Relaxed surfaces of Ba2AgAsTe2Li2 (P-3m1)

Miller indices refer to the conventional cell with roughly a = 4.7 Å, c = 24.8 Å. A slab's termination, or an adsorbate's site, needn't be the most stable one. Unless it was free, the lattice is the bulk crystal's, which may come from another functional.

A (0001) slab (2 Ag, 2 As, 4 Ba, 4 Li and 4 Te atoms), relaxed in r2SCAN+rVV10 with the first 10 atoms held:
16
Lattice="4.6699 0 0 -2.335 4.0443 0 0 0 38.7524" pbc="T T F"
Te 0 2.696 13.117
Li 2.335 1.348 14.02
Li 0 2.696 15.917
Te 2.335 1.348 16.819
Ba 0 0 18.97
Ag 2.335 1.348 21.177
As 0 2.696 21.183
Ba 0 0 23.385
As 2.335 1.348 25.586
Ag 0 2.696 25.592
Li 0 2.696 8.069
Te 2.335 1.348 8.759
Ba 0 0 10.958
Ba 0 0 27.797
Te 0 2.696 29.99
Li 2.335 1.348 30.678

A (01-13) slab (12 Ag, 12 As, 24 Ba, 24 Li and 24 Te atoms), relaxed in r2SCAN+rVV10:
96
Lattice="9.3399 0 0 -2.335 27.6531 0 0 0 26.7027" pbc="T T F"
Ba 7.004 27.517 8.405
Ag 2.386 2.587 8.52
Ag 6.958 2.594 8.539
Li 0.003 10.855 8.866
Li 4.665 10.858 8.872
Te 7.005 12.213 9.238
Li 2.334 19.832 9.228
Li 7.005 19.838 9.209
As 0.006 2.963 9.316
As 4.667 3.285 9.267
Te 2.333 12.209 9.277
Ba 2.345 5.747 9.468
Ba 6.99 5.758 9.468
Ba -0.001 14.703 9.612
Ba 4.67 14.702 9.612
Te 0.013 21.182 9.62
Te 4.656 21.181 9.62
Te 0.006 8.241 9.654
Te 4.661 8.251 9.668
Ba 2.336 23.752 9.916
Te 2.335 17.207 9.966
Te 7.004 17.213 9.964
Ba 7.003 23.614 10.109
As -0.079 26.163 10.308
As 4.749 26.159 10.299
Li 7.005 9.66 10.509
Li 2.333 9.671 10.555
Li 0 18.615 10.855
Li 4.67 18.615 10.855
Ag 2.339 26.791 11.288
Ag 0.015 4.298 11.641
Ag 6.999 26.771 11.613
Ba 2.388 1.652 11.663
Ba 6.956 1.66 11.676
Ag 4.654 4.36 11.675
Li 2.334 12.561 12.12
Li 7.005 12.572 12.084
Li 0.007 21.499 12.463
Li 4.663 21.498 12.463
As 7.015 4.934 12.767
As 2.325 4.96 12.834
Te -0.002 13.972 12.956
Te 4.672 13.971 12.955
Ba 0.036 7.545 13.058
Ba 4.634 7.555 13.067
Te 7.007 10.076 13.318
Te 2.337 22.903 13.279
Te 2.333 10.074 13.424
Ba 2.335 16.488 13.351
Ba 7.005 16.488 13.351
Te 7.003 22.9 13.385
Ba 0.036 25.421 13.636
Ba 4.634 25.431 13.644
Te -0.002 19.005 13.747
Te 4.672 19.004 13.747
As -0.01 0.389 13.936
As 4.68 0.363 13.869
Li 0.007 11.478 14.24
Li 4.663 11.478 14.239
Li 2.335 20.415 14.582
Li 7.005 20.405 14.619
Ag 2.351 0.964 15.028
Ba 0.049 3.664 15.026
Ba 4.617 3.671 15.04
Ag 6.99 1.025 15.062
Ag 7.01 6.205 15.09
Ag 2.33 6.185 15.415
Li 0 14.362 15.848
Li 4.67 14.361 15.848
Li 2.337 23.306 16.147
Li 7.005 23.316 16.194
As -0.079 6.817 16.404
As 4.749 6.813 16.395
Ba 7.006 9.362 16.594
Te 2.335 15.769 16.736
Te 7.005 15.763 16.738
Ba 2.334 9.224 16.787
Te 0.009 24.726 17.035
Te 4.664 24.736 17.049
Te 0.014 11.795 17.083
Te 4.657 11.794 17.083
Ba 0 18.274 17.091
Ba 4.671 18.274 17.091
Ba 2.325 27.229 17.234
Ba 7.02 27.219 17.235
As 2.338 2.038 17.436
As 6.999 2.36 17.386
Te 2.337 20.767 17.426
Li 2.336 13.145 17.475
Li 7.005 13.139 17.494
Te 7.005 20.763 17.464
Li 0.005 22.119 17.83
Li 4.667 22.122 17.836
Ag 0.047 2.729 18.164
Ag 4.619 2.736 18.182
Ba 7.006 5.459 18.298

A (01-16) slab (8 Ag, 8 As, 16 Ba, 16 Li and 16 Te atoms), relaxed in r2SCAN+rVV10 with the first 32 atoms held:
64
Lattice="4.6699 0 0 0 34.732 0 0 0 25.938" pbc="T T F"
Te 0 8.464 10.794
Ag 2.335 2.521 10.944
Te 0 19.851 10.98
Li 2.335 10.052 11.127
As 0 31.273 11.131
Ba 2.335 5.984 11.332
Li 2.335 21.439 11.313
Ba 0 0 11.522
Ba 2.335 17.366 11.522
Li 2.335 13.293 11.731
Ba 2.335 28.748 11.713
As 0 3.459 11.913
Li 2.335 24.68 11.917
Te 0 14.881 12.065
Ag 2.335 32.21 12.1
Te 0 26.268 12.251
Te 2.335 11.29 13.687
Ag 0 5.347 13.838
Te 2.335 22.677 13.873
Li 0 12.878 14.021
As 2.335 34.099 14.025
Ba 0 8.809 14.225
Li 0 24.264 14.207
Ba 2.335 2.826 14.416
Ba 0 20.192 14.416
Li 0 16.119 14.625
Ba 0 31.574 14.606
As 2.335 6.284 14.807
Li 0 27.505 14.811
Ag 0 0.304 14.994
Te 2.335 17.706 14.958
Te 2.335 29.093 15.144
Te 2.335 5.61 7.914
Te 2.335 16.939 8.126
Ag 0 34.676 8.252
Ba 0 3.24 8.408
Li 0 7.058 8.361
As 2.335 28.435 8.444
Li 0 18.358 8.536
Ba 0 14.503 8.614
Ba 0 26.035 8.743
Ba 2.335 31.733 8.745
As 2.335 0.557 8.992
Te 2.335 12.024 9.123
Ag 0 29.337 9.157
Li 0 10.727 9.259
Te 2.335 23.504 9.326
Li 0 22.178 9.463
Li 2.335 15.38 16.475
Te 0 14.053 16.612
Li 2.335 26.831 16.679
Ag 2.335 8.22 16.781
Te 0 25.533 16.815
As 0 2.269 16.946
Ba 0 5.825 17.193
Ba 2.335 11.522 17.195
Ba 2.335 23.055 17.324
Li 2.335 19.2 17.402
As 0 9.123 17.494
Ba 2.335 34.317 17.53
Li 2.335 30.499 17.577
Ag 2.335 2.881 17.686
Te 0 20.619 17.812
Te 0 31.947 18.024
